Relaxed structures from a DFT study of the reaction SiH2Cl2(g) → SiHCl2* + H* (dissociative adsorption) at the two atoms of one dimer (bare Ge and bare Ge) on clean Si(001)-2×1, with its top layer of Ge

They can include metastable forms and reference structures, such as a clean host or a free molecule. Learned potentials proposed many of the starting structures, and made any amorphous part.

A slab (Cl2Ge16H34Si97), relaxed in r2SCAN+rVV10 with the first 64 atoms held:
149
Lattice="15.3748 0 0 0 15.3748 0 0 0 27.5" pbc="T T F"
H 1.922 0.789 6
H 5.766 0.789 6
H 9.609 0.789 6
H 13.453 0.789 6
H 1.922 3.055 6
H 5.766 3.055 6
H 9.609 3.055 6
H 13.453 3.055 6
H 1.922 4.633 6
H 5.766 4.633 6
H 9.609 4.633 6
H 13.453 4.633 6
H 1.922 6.899 6
H 5.766 6.899 6
H 9.609 6.899 6
H 13.453 6.899 6
H 1.922 8.476 6
H 5.766 8.476 6
H 9.609 8.476 6
H 13.453 8.476 6
H 1.922 10.742 6
H 5.766 10.742 6
H 9.609 10.742 6
H 13.453 10.742 6
H 1.922 12.32 6
H 5.766 12.32 6
H 9.609 12.32 6
H 13.453 12.32 6
H 1.922 14.586 6
H 5.766 14.586 6
H 9.609 14.586 6
H 13.453 14.586 6
Si 1.922 1.922 6.968
Si 5.766 1.922 6.968
Si 9.609 1.922 6.968
Si 13.453 1.922 6.968
Si 1.922 5.766 6.968
Si 5.766 5.766 6.968
Si 9.609 5.766 6.968
Si 13.453 5.766 6.968
Si 1.922 9.609 6.968
Si 5.766 9.609 6.968
Si 9.609 9.609 6.968
Si 13.453 9.609 6.968
Si 1.922 13.453 6.968
Si 5.766 13.453 6.968
Si 9.609 13.453 6.968
Si 13.453 13.453 6.968
Si 0 1.922 8.327
Si 3.844 1.922 8.327
Si 7.687 1.922 8.327
Si 11.531 1.922 8.327
Si 0 5.766 8.327
Si 3.844 5.766 8.327
Si 7.687 5.766 8.327
Si 11.531 5.766 8.327
Si 0 9.609 8.327
Si 3.844 9.609 8.327
Si 7.687 9.609 8.327
Si 11.531 9.609 8.327
Si 0 13.453 8.327
Si 3.844 13.453 8.327
Si 7.687 13.453 8.327
Si 11.531 13.453 8.327
Si 3.895 0 9.684
Si 7.675 0 9.684
Si 11.581 0 9.685
Si 15.36 0 9.684
Si 3.857 3.844 9.684
Si 7.636 3.844 9.685
Si 11.544 3.842 9.683
Si 15.323 3.844 9.684
Si 3.895 7.687 9.684
Si 7.675 7.687 9.683
Si 11.583 7.687 9.683
Si 15.363 7.687 9.684
Si 3.857 11.531 9.683
Si 7.638 11.531 9.684
Si 11.548 11.533 9.681
Si 15.324 11.531 9.685
Si 1.944 0 10.963
Si 9.631 0 10.968
Si 1.898 3.845 10.964
Si 9.587 3.843 10.964
Si 1.947 7.688 10.964
Si 9.633 7.687 10.962
Si 1.899 11.531 10.964
Si 9.593 11.533 10.959
Si 5.79 0.002 11.118
Si 13.476 -0.001 11.12
Si 5.741 3.845 11.12
Si 13.427 3.842 11.118
Si 5.791 7.687 11.118
Si 13.478 7.687 11.118
Si 5.741 11.531 11.117
Si 13.428 11.53 11.12
Si 1.92 1.922 12.299
Si 9.607 1.922 12.305
Si 1.921 5.766 12.301
Si 9.603 5.764 12.297
Si 1.923 9.61 12.302
Si 9.613 9.615 12.29
Si 9.607 13.449 12.301
Si 1.92 13.453 12.3
Si 5.765 1.923 12.515
Si 13.45 1.921 12.516
Si 5.767 5.766 12.517
Si 13.451 5.764 12.512
Si 5.767 9.609 12.512
Si 13.45 9.608 12.515
Si 5.761 13.454 12.511
Si 13.45 13.452 12.516
Si 3.769 1.795 13.791
Si 11.455 1.794 13.797
Si 0.071 2.049 13.791
Si 7.757 2.057 13.798
Si 0.071 5.635 13.792
Si 7.767 5.638 13.786
Si 3.771 5.896 13.793
Si 11.453 5.892 13.786
Si 3.775 9.481 13.794
Si 11.455 9.473 13.794
Si 0.072 9.735 13.791
Si 7.774 9.737 13.765
Si 0.071 13.321 13.793
Si 7.754 13.329 13.789
Si 3.769 13.583 13.791
Si 11.454 13.577 13.795
Ge 8.617 0.005 14.603
Ge 2.909 3.846 14.603
Ge 10.59 3.845 14.604
Ge 0.933 7.685 14.603
Ge 2.912 11.531 14.602
Ge 10.597 11.525 14.603
Ge 0.933 15.373 14.602
Ge 8.586 7.691 14.661
Ge 3.316 0.001 15.406
Ge 0.525 3.842 15.405
Ge 8.208 3.854 15.41
Ge 3.315 7.689 15.407
Ge 11.01 7.675 15.41
Ge 0.528 11.528 15.405
Ge 8.204 11.526 15.383
Ge 10.999 15.372 15.406
Cl 7.251 7.839 17.135
H 9.582 9.517 17.429
Si 8.49 9.046 18.292
H 7.636 10.103 18.854
Cl 9.255 7.907 19.793

A slab (Cl2Ge16H34Si97), relaxed in r2SCAN+rVV10 with the first 64 atoms held:
149
Lattice="15.3748 0 0 0 15.3748 0 0 0 27.5" pbc="T T F"
H 1.922 0.789 6
H 5.766 0.789 6
H 9.609 0.789 6
H 13.453 0.789 6
H 1.922 3.055 6
H 5.766 3.055 6
H 9.609 3.055 6
H 13.453 3.055 6
H 1.922 4.633 6
H 5.766 4.633 6
H 9.609 4.633 6
H 13.453 4.633 6
H 1.922 6.899 6
H 5.766 6.899 6
H 9.609 6.899 6
H 13.453 6.899 6
H 1.922 8.476 6
H 5.766 8.476 6
H 9.609 8.476 6
H 13.453 8.476 6
H 1.922 10.742 6
H 5.766 10.742 6
H 9.609 10.742 6
H 13.453 10.742 6
H 1.922 12.32 6
H 5.766 12.32 6
H 9.609 12.32 6
H 13.453 12.32 6
H 1.922 14.586 6
H 5.766 14.586 6
H 9.609 14.586 6
H 13.453 14.586 6
Si 1.922 1.922 6.968
Si 5.766 1.922 6.968
Si 9.609 1.922 6.968
Si 13.453 1.922 6.968
Si 1.922 5.766 6.968
Si 5.766 5.766 6.968
Si 9.609 5.766 6.968
Si 13.453 5.766 6.968
Si 1.922 9.609 6.968
Si 5.766 9.609 6.968
Si 9.609 9.609 6.968
Si 13.453 9.609 6.968
Si 1.922 13.453 6.968
Si 5.766 13.453 6.968
Si 9.609 13.453 6.968
Si 13.453 13.453 6.968
Si 0 1.922 8.327
Si 3.844 1.922 8.327
Si 7.687 1.922 8.327
Si 11.531 1.922 8.327
Si 0 5.766 8.327
Si 3.844 5.766 8.327
Si 7.687 5.766 8.327
Si 11.531 5.766 8.327
Si 0 9.609 8.327
Si 3.844 9.609 8.327
Si 7.687 9.609 8.327
Si 11.531 9.609 8.327
Si 0 13.453 8.327
Si 3.844 13.453 8.327
Si 7.687 13.453 8.327
Si 11.531 13.453 8.327
Si 3.895 0 9.684
Si 7.675 0 9.684
Si 11.582 0 9.685
Si 15.36 0 9.685
Si 3.857 3.844 9.684
Si 7.637 3.844 9.684
Si 11.545 3.842 9.682
Si 15.322 3.843 9.684
Si 3.895 7.687 9.684
Si 7.674 7.688 9.682
Si 11.583 7.687 9.684
Si 15.361 7.688 9.685
Si 3.856 11.531 9.683
Si 7.637 11.531 9.684
Si 11.546 11.532 9.682
Si 15.322 11.531 9.685
Si 1.945 0 10.963
Si 9.632 0.002 10.966
Si 1.898 3.844 10.963
Si 9.589 3.842 10.962
Si 1.946 7.687 10.964
Si 9.632 7.688 10.961
Si 1.898 11.531 10.964
Si 9.591 11.532 10.96
Si 5.791 0.002 11.117
Si 5.74 3.844 11.118
Si 13.427 3.842 11.119
Si 5.791 7.688 11.117
Si 13.476 7.687 11.12
Si 5.74 11.532 11.117
Si 13.427 11.53 11.121
Si 13.476 15.373 11.122
Si 1.921 1.922 12.299
Si 9.607 1.923 12.304
Si 1.921 5.766 12.301
Si 9.602 5.764 12.291
Si 1.921 9.609 12.302
Si 9.605 9.613 12.292
Si 1.921 13.452 12.301
Si 9.607 13.452 12.298
Si 5.765 1.923 12.514
Si 13.45 1.921 12.517
Si 5.766 5.766 12.514
Si 13.448 5.764 12.514
Si 5.766 9.61 12.511
Si 13.447 9.608 12.518
Si 13.449 13.45 12.519
Si 5.763 13.455 12.511
Si 3.77 1.794 13.791
Si 11.455 1.79 13.798
Si 0.072 2.048 13.792
Si 7.757 2.056 13.798
Si 0.07 5.634 13.792
Si 7.768 5.636 13.777
Si 3.772 5.897 13.792
Si 11.448 5.888 13.785
Si 3.773 9.48 13.791
Si 11.447 9.477 13.794
Si 0.071 9.736 13.793
Si 7.768 9.743 13.772
Si 0.072 13.32 13.794
Si 7.756 13.329 13.787
Si 3.772 13.585 13.792
Si 11.451 13.574 13.795
Ge 8.618 0.004 14.603
Ge 2.911 3.846 14.601
Ge 10.583 3.84 14.602
Ge 0.933 7.685 14.603
Ge 2.916 11.532 14.601
Ge 10.574 11.526 14.604
Ge 0.934 15.372 14.602
Ge 8.572 7.69 14.662
Ge 3.317 0.003 15.406
Ge 0.528 3.841 15.404
Ge 8.201 3.855 15.406
Ge 3.318 7.689 15.405
Ge 11.005 7.677 15.4
Ge 0.533 11.528 15.406
Ge 8.188 11.531 15.396
Ge 11 15.37 15.406
Cl 7.266 7.712 17.147
H 9.478 9.508 17.616
Si 8.823 8.411 18.343
H 9.685 7.263 18.655
Cl 7.984 9.124 20.053

A slab (Cl2Ge16H34Si97), relaxed in r2SCAN+rVV10 with the first 64 atoms held:
149
Lattice="15.3748 0 0 0 15.3748 0 0 0 27.5" pbc="T T F"
H 1.922 0.789 6
H 5.766 0.789 6
H 9.609 0.789 6
H 13.453 0.789 6
H 1.922 3.055 6
H 5.766 3.055 6
H 9.609 3.055 6
H 13.453 3.055 6
H 1.922 4.633 6
H 5.766 4.633 6
H 9.609 4.633 6
H 13.453 4.633 6
H 1.922 6.899 6
H 5.766 6.899 6
H 9.609 6.899 6
H 13.453 6.899 6
H 1.922 8.476 6
H 5.766 8.476 6
H 9.609 8.476 6
H 13.453 8.476 6
H 1.922 10.742 6
H 5.766 10.742 6
H 9.609 10.742 6
H 13.453 10.742 6
H 1.922 12.32 6
H 5.766 12.32 6
H 9.609 12.32 6
H 13.453 12.32 6
H 1.922 14.586 6
H 5.766 14.586 6
H 9.609 14.586 6
H 13.453 14.586 6
Si 1.922 1.922 6.968
Si 5.766 1.922 6.968
Si 9.609 1.922 6.968
Si 13.453 1.922 6.968
Si 1.922 5.766 6.968
Si 5.766 5.766 6.968
Si 9.609 5.766 6.968
Si 13.453 5.766 6.968
Si 1.922 9.609 6.968
Si 5.766 9.609 6.968
Si 9.609 9.609 6.968
Si 13.453 9.609 6.968
Si 1.922 13.453 6.968
Si 5.766 13.453 6.968
Si 9.609 13.453 6.968
Si 13.453 13.453 6.968
Si 0 1.922 8.327
Si 3.844 1.922 8.327
Si 7.687 1.922 8.327
Si 11.531 1.922 8.327
Si 0 5.766 8.327
Si 3.844 5.766 8.327
Si 7.687 5.766 8.327
Si 11.531 5.766 8.327
Si 0 9.609 8.327
Si 3.844 9.609 8.327
Si 7.687 9.609 8.327
Si 11.531 9.609 8.327
Si 0 13.453 8.327
Si 3.844 13.453 8.327
Si 7.687 13.453 8.327
Si 11.531 13.453 8.327
Si 3.896 0 9.684
Si 7.675 0 9.684
Si 11.582 0 9.684
Si 15.362 0 9.684
Si 3.857 3.844 9.684
Si 7.637 3.844 9.685
Si 11.545 3.842 9.683
Si 15.323 3.844 9.685
Si 3.895 7.688 9.684
Si 7.674 7.688 9.683
Si 11.583 7.687 9.683
Si 15.361 7.687 9.683
Si 3.856 11.531 9.683
Si 7.637 11.531 9.685
Si 11.544 11.532 9.683
Si 15.322 11.531 9.684
Si 1.946 0 10.963
Si 9.632 0.001 10.965
Si 1.898 3.844 10.964
Si 9.589 3.841 10.963
Si 1.945 7.686 10.963
Si 9.633 7.686 10.96
Si 1.898 11.531 10.963
Si 9.588 11.529 10.964
Si 5.791 0.002 11.119
Si 13.478 0.001 11.119
Si 5.741 3.845 11.119
Si 13.426 3.844 11.12
Si 5.79 7.688 11.118
Si 13.478 7.686 11.118
Si 5.74 11.532 11.118
Si 13.426 11.53 11.12
Si 1.921 1.922 12.3
Si 9.609 1.921 12.304
Si 1.921 5.766 12.301
Si 9.609 5.763 12.293
Si 1.918 9.609 12.298
Si 9.608 9.607 12.297
Si 1.921 13.453 12.3
Si 9.61 13.452 12.298
Si 5.766 1.924 12.515
Si 13.451 1.922 12.515
Si 5.767 5.767 12.513
Si 13.447 5.766 12.516
Si 5.764 9.611 12.513
Si 13.448 9.607 12.514
Si 5.764 13.454 12.514
Si 13.452 13.453 12.514
Si 3.77 1.796 13.792
Si 11.457 1.795 13.797
Si 0.072 2.049 13.792
Si 7.758 2.06 13.797
Si 0.069 5.633 13.791
Si 7.77 5.643 13.773
Si 3.773 5.895 13.792
Si 11.45 5.901 13.793
Si 3.768 9.482 13.787
Si 11.453 9.467 13.794
Si 0.07 9.736 13.79
Si 7.767 9.739 13.776
Si 0.072 13.322 13.792
Si 7.761 13.336 13.789
Si 3.77 13.585 13.793
Si 11.457 13.584 13.792
Ge 8.623 0.01 14.607
Ge 2.909 3.846 14.604
Ge 10.591 3.848 14.6
Ge 0.926 7.684 14.602
Ge 2.908 11.533 14.6
Ge 10.606 11.526 14.591
Ge 0.933 15.373 14.602
Ge 8.585 7.691 14.658
Ge 3.317 0.003 15.405
Ge 11.006 0 15.409
Ge 0.525 3.842 15.406
Ge 8.208 3.86 15.401
Ge 3.31 7.688 15.398
Ge 11.001 7.684 15.427
Ge 0.526 11.528 15.404
Ge 8.227 11.533 15.377
H 5.606 9.83 16.485
Cl 7.191 7.517 17.174
Si 6.234 9.285 17.7
H 7.244 10.159 18.311
Cl 4.806 8.839 19.078
